Relaxed surfaces of Rb11SbTe4 (I4/m)

Miller indices refer to the conventional cell with roughly a = 13.5 Å, c = 8.6 Å. A slab's termination, or an adsorbate's site, needn't be the most stable one. Unless it was free, the lattice is the bulk crystal's, which may come from another functional.

A (211) slab (66 Rb, 6 Sb and 24 Te atoms), relaxed in r2SCAN+rVV10:
96
Lattice="15.926 0 0 -6.551 19.741 0 0 0 30.6566" pbc="T T F"
Rb 7.163 17.223 8.374
Rb 2.243 2.462 8.887
Rb -0.961 12.358 8.874
Rb 9.385 10.578 9.087
Rb 12.481 1.041 9.227
Rb 4.49 14.234 9.226
Rb 7.932 4.664 9.254
Rb 13.677 6.7 9.308
Rb 3.441 8.504 9.303
Rb -5.093 16.403 9.297
Rb 0.294 18.419 9.295
Te 3.882 17.787 10.059
Te 6.932 8.036 10.188
Te 7.984 14.05 10.185
Sb 9.32 19.638 10.276
Te 5.612 1.942 10.548
Te 11.252 4.098 10.511
Te 1.321 5.684 10.497
Sb -3.182 10.032 10.533
Te -1.809 15.626 10.492
Te 2.316 11.769 10.613
Rb 14.679 3.309 11.511
Rb 11.38 13.247 11.483
Rb 4.805 5.416 11.622
Rb 5.905 11.206 11.647
Rb -3.147 18.925 11.595
Rb 9.143 1.321 11.662
Rb 10.319 7.436 11.682
Rb 0.128 8.978 11.653
Rb 1.59 15.254 11.665
Rb 7.082 17.169 11.954
Rb -0.963 12.519 12.829
Rb 2.38 2.784 12.939
Rb 6.984 7.84 13.837
Rb 3.728 17.694 13.862
Rb 9.219 19.672 14.048
Rb 8.208 13.836 14.056
Rb -1.978 16.099 14.145
Rb 5.954 2.025 14.229
Rb 11.489 4.027 14.155
Rb 1.27 6.243 14.184
Rb 12.464 9.82 14.154
Rb 2.667 11.878 14.265
Te -0.849 3.412 15.139
Te -4.197 13.356 15.119
Te 9.368 1.153 15.335
Sb 4.688 5.337 15.328
Te 0.007 9.522 15.322
Sb 1.412 15.208 15.328
Te -3.282 19.366 15.263
Te 6.106 11.049 15.393
Te 10.224 7.263 15.518
Te 7.021 17.06 15.538
Rb 3.421 8.65 16.427
Rb 0.157 18.537 16.391
Rb 12.837 0.855 16.502
Rb 8.105 4.432 16.473
Rb -2.114 6.647 16.502
Rb 4.802 14.317 16.512
Rb 9.531 10.743 16.609
Rb -5.384 16.579 16.6
Rb 2.391 2.834 16.82
Rb -0.904 12.721 16.794
Rb 6.995 7.891 17.717
Rb 3.787 17.896 17.828
Rb -4.258 13.247 18.703
Rb 9.247 1.696 19.004
Rb -0.944 3.239 18.975
Rb 4.57 5.258 19.035
Rb 0.232 9.354 18.995
Rb 1.234 15.162 18.992
Rb -3.081 19.21 19.01
Rb 10.622 7.365 19.145
Rb 5.971 11.49 19.062
Rb 7.371 17.168 19.174
Te 0.508 18.647 20.043
Sb 12.557 0.642 20.123
Te -1.877 6.576 20.145
Te 3.763 8.732 20.108
Te 8.054 4.99 20.16
Te 4.633 14.789 20.165
Sb 9.43 10.778 20.38
Te 2.443 2.638 20.469
Te -5.16 16.366 20.472
Te -1.058 12.628 20.598
Rb 11.624 3.974 21.348
Rb 5.935 2.171 21.354
Rb 1.443 6.011 21.402
Rb -3.106 9.633 21.43
Rb 2.53 11.997 21.361
Rb 7.917 14.013 21.359
Rb -1.666 16.182 21.431
Rb -0.01 0.097 21.57
Rb 7.132 8.212 21.769
Rb 3.785 18.058 21.783
Rb -4.339 13.192 22.282

A (210) slab (44 Rb, 4 Sb and 16 Te atoms), relaxed in r2SCAN+rVV10:
64
Lattice="8.6402 0 0 0 29.9153 0 0 0 25.4423" pbc="T T F"
Te 0 0.066 8.146
Rb 2.206 8.886 8.063
Rb 6.434 8.886 8.063
Rb 1.862 21.128 8.118
Rb 6.779 21.128 8.118
Rb 1.866 14.736 8.247
Rb 6.775 14.736 8.247
Rb 2.055 27.025 8.236
Rb 6.585 27.025 8.236
Rb 2.006 3.04 8.306
Rb 6.634 3.04 8.306
Sb 0 17.927 8.388
Rb 4.32 17.949 8.442
Te 0 24.142 8.543
Te 0 11.673 8.618
Te 0 6.058 8.657
Te 4.32 20.856 10.81
Te 4.32 15.215 10.977
Sb 4.32 8.969 11.123
Rb 1.978 29.858 11.132
Rb 6.662 29.858 11.132
Te 4.32 2.746 11.178
Te 4.32 26.98 11.204
Rb 0 8.943 11.266
Rb 2.353 12.083 11.307
Rb 6.287 12.083 11.307
Rb 2.204 23.923 11.34
Rb 6.436 23.923 11.34
Rb 2.363 5.858 11.368
Rb 6.277 5.858 11.368
Rb 1.963 18.01 11.453
Rb 6.677 18.01 11.453
Rb 2.357 20.879 13.989
Rb 6.283 20.879 13.989
Rb 1.957 3.116 14.074
Rb 6.683 3.116 14.074
Rb 2.116 14.967 14.103
Rb 6.524 14.967 14.103
Rb 1.967 26.806 14.135
Rb 6.673 26.806 14.135
Rb 4.32 0.032 14.176
Te 0 11.91 14.238
Sb 0 0.005 14.319
Te 0 6.228 14.265
Rb 2.342 9.032 14.311
Rb 6.298 9.032 14.311
Te 0 23.675 14.466
Te 0 18.034 14.632
Te 4.32 2.916 16.786
Te 4.32 27.217 16.825
Te 4.32 14.748 16.899
Rb 0 20.941 17
Rb 2.314 5.935 17.136
Rb 6.326 5.935 17.136
Sb 4.32 20.963 17.055
Rb 2.265 11.865 17.206
Rb 6.375 11.865 17.206
Rb 2.455 24.154 17.195
Rb 6.186 24.154 17.195
Te 4.32 8.909 17.296
Rb 2.459 17.761 17.324
Rb 6.182 17.761 17.324
Rb 2.114 0.089 17.379
Rb 6.526 0.089 17.379

A (110) slab (22 Rb, 2 Sb and 8 Te atoms), relaxed in r2SCAN+rVV10 with the first 18 atoms held:
32
Lattice="8.6402 0 0 4.3201 9.4601 0 0 0 34.8201" pbc="T T F"
Sb 0 0 12.68
Rb 4.32 0 12.68
Rb 1.967 3.003 13.591
Rb 6.673 3.003 13.591
Te 8.64 5.961 14.615
Rb 6.287 8.549 15.683
Rb 10.993 8.549 15.683
Te 4.32 1.935 16.179
Rb 2.16 4.73 17.41
Rb 6.48 4.73 17.41
Te 4.32 7.525 18.641
Rb 2.353 0.911 19.137
Rb 6.287 0.911 19.137
Te 8.64 3.499 20.205
Rb 6.673 6.457 21.229
Rb 10.607 6.457 21.229
Rb 0 0 22.14
Sb 4.32 0 22.14
Rb 5.838 5.585 8.258
Te 8.392 7.697 9.327
Rb 6.531 0.769 9.672
Rb 1.997 1.078 9.7
Te 4.415 3.488 10.774
Rb 10.876 6.371 11.56
Rb 6.234 6.475 11.987
Rb 2.406 2.985 22.833
Rb 6.405 3.089 23.26
Te 4.225 5.972 24.047
Rb 6.643 8.382 25.12
Rb 10.749 8.691 25.148
Te 8.888 1.763 25.494
Rb 2.802 3.875 26.562

A (211) slab (110 Rb, 10 Sb and 40 Te atoms), relaxed in r2SCAN+rVV10 with the first 62 atoms held:
160
Lattice="15.926 0 0 -6.551 19.741 0 0 0 40.4943" pbc="T T F"
Te 9.378 1.181 15.369
Te 6.102 11.051 15.369
Te 10.259 7.222 15.562
Te 6.984 17.093 15.562
Rb 3.43 8.659 16.378
Rb 0.154 18.529 16.378
Rb 12.826 0.874 16.549
Rb 8.079 4.446 16.518
Rb 9.55 10.745 16.549
Rb 4.804 14.316 16.518
Rb -2.104 6.671 16.558
Rb -5.379 16.542 16.558
Rb 2.378 2.837 16.787
Rb -0.898 12.707 16.787
Rb 7.031 8.006 17.788
Rb 3.756 17.876 17.788
Rb -0.966 3.304 18.788
Rb -4.241 13.175 18.788
Rb 4.512 5.267 19.027
Rb 0.24 9.34 19.017
Rb 1.237 15.137 19.027
Rb -3.035 19.211 19.017
Rb 9.259 1.695 19.057
Rb 5.983 11.566 19.057
Rb 10.633 7.353 19.197
Rb 7.357 17.223 19.197
Te 3.803 8.789 20.014
Te 0.528 18.66 20.014
Sb 12.651 0.804 20.247
Te 7.96 4.961 20.207
Sb 9.375 10.674 20.247
Te 4.685 14.831 20.207
Te -1.861 6.518 20.288
Te -5.136 16.388 20.288
Te 2.296 2.689 20.481
Te -0.979 12.56 20.481
Rb 11.393 4.125 21.297
Rb 8.117 13.996 21.297
Rb -3.159 9.783 21.437
Rb -6.435 19.654 21.437
Rb 5.859 2.138 21.477
Rb 1.587 6.211 21.467
Rb 2.584 12.009 21.477
Rb -1.688 16.082 21.467
Rb 7.065 8.174 21.706
Rb 3.79 18.044 21.706
Rb -0.932 3.472 22.707
Rb -4.207 13.343 22.707
Rb 3.722 8.642 23.707
Rb 0.446 18.512 23.707
Rb 12.475 0.734 23.946
Rb 8.203 4.807 23.936
Rb 9.2 10.604 23.946
Rb 4.928 14.677 23.936
Rb -1.98 7.032 23.976
Rb -5.255 16.903 23.976
Rb 2.67 2.82 24.116
Rb -0.606 12.69 24.116
Te 11.767 4.256 24.933
Te 8.491 14.126 24.933
Te -0.003 0.427 25.125
Te -3.278 10.298 25.125
Rb 7.165 17.216 8.384
Rb 2.248 2.451 8.881
Rb -0.966 12.355 8.881
Rb 9.382 10.574 9.105
Rb 12.478 1.033 9.225
Rb 4.488 14.232 9.237
Rb 7.929 4.663 9.253
Rb 13.673 6.702 9.302
Rb 3.449 8.503 9.309
Rb -5.092 16.394 9.31
Rb 0.294 18.413 9.303
Te 3.881 17.791 10.063
Te 6.939 8.029 10.211
Te 7.983 14.052 10.199
Sb 9.32 19.632 10.284
Te 11.25 4.095 10.499
Te 1.324 5.679 10.481
Sb -3.186 10.026 10.543
Te -1.806 15.621 10.505
Te 5.614 1.938 10.552
Te 2.31 11.766 10.617
Rb 14.677 3.31 11.487
Rb 11.376 13.242 11.496
Rb 4.805 5.414 11.627
Rb 0.127 8.973 11.65
Rb -3.143 18.916 11.603
Rb 9.142 1.331 11.675
Rb 10.324 7.424 11.7
Rb 5.9 11.202 11.653
Rb 1.595 15.249 11.679
Rb 7.074 17.167 11.968
Rb -0.979 12.508 12.834
Rb 2.381 2.768 12.911
Rb 7.002 7.818 13.872
Rb 3.722 17.724 13.852
Rb 11.485 4.03 14.145
Rb 8.207 13.845 14.077
Rb 9.213 19.672 14.056
Rb 5.959 2.025 14.236
Rb 1.264 6.237 14.162
Rb 12.468 9.803 14.166
Rb -1.967 16.091 14.164
Rb 2.657 11.885 14.27
Te -0.866 3.421 15.106
Te -4.181 13.346 15.12
Sb 4.672 5.321 15.328
Te 0.004 9.498 15.323
Sb 1.44 15.228 15.345
Te -3.28 19.375 15.264
Sb 1.384 6.121 25.149
Te 6.104 1.974 25.23
Te 2.82 11.851 25.171
Sb -1.848 16.028 25.166
Te 7.005 8.003 25.374
Te 3.69 17.928 25.388
Rb 0.167 9.464 26.224
Rb 4.791 5.257 26.331
Rb 6.282 11.546 26.328
Rb 1.56 15.112 26.333
Rb 7.265 17.319 26.349
Rb -3.135 19.324 26.258
Rb 9.537 1.677 26.439
Rb 10.543 7.504 26.417
Rb -0.898 3.625 26.642
Rb -4.178 13.531 26.622
Rb 0.443 18.581 27.584
Rb 3.803 8.841 27.661
Rb 11.676 4.182 28.526
Rb 0.233 0.277 28.819
Rb 1.229 6.1 28.815
Rb -3.076 10.147 28.842
Rb 2.697 12.376 28.845
Rb 8.426 13.925 28.794
Rb 5.967 2.433 28.892
Rb -1.981 15.935 28.867
Rb 7.374 8.107 28.999
Rb 4.073 18.039 29.008
Te 0.514 9.583 29.877
Te -2.79 19.411 29.942
Te 4.63 5.728 29.99
Sb 6.01 11.323 29.951
Te 1.5 15.67 30.013
Te 7.5 17.254 29.995
Sb 9.43 1.717 30.21
Te 10.767 7.297 30.295
Te -4.115 13.32 30.283
Te -1.057 3.558 30.431
Rb 2.53 2.936 31.192
Rb 7.916 4.954 31.184
Rb -0.625 12.846 31.185
Rb 5.077 14.647 31.193
Rb -5.105 16.686 31.241
Rb 12.823 0.574 31.27
Rb -1.664 7.116 31.257
Rb 9.368 10.775 31.39
Rb 3.79 8.993 31.613
Rb 0.576 18.898 31.613
Rb 11.585 4.132 32.11
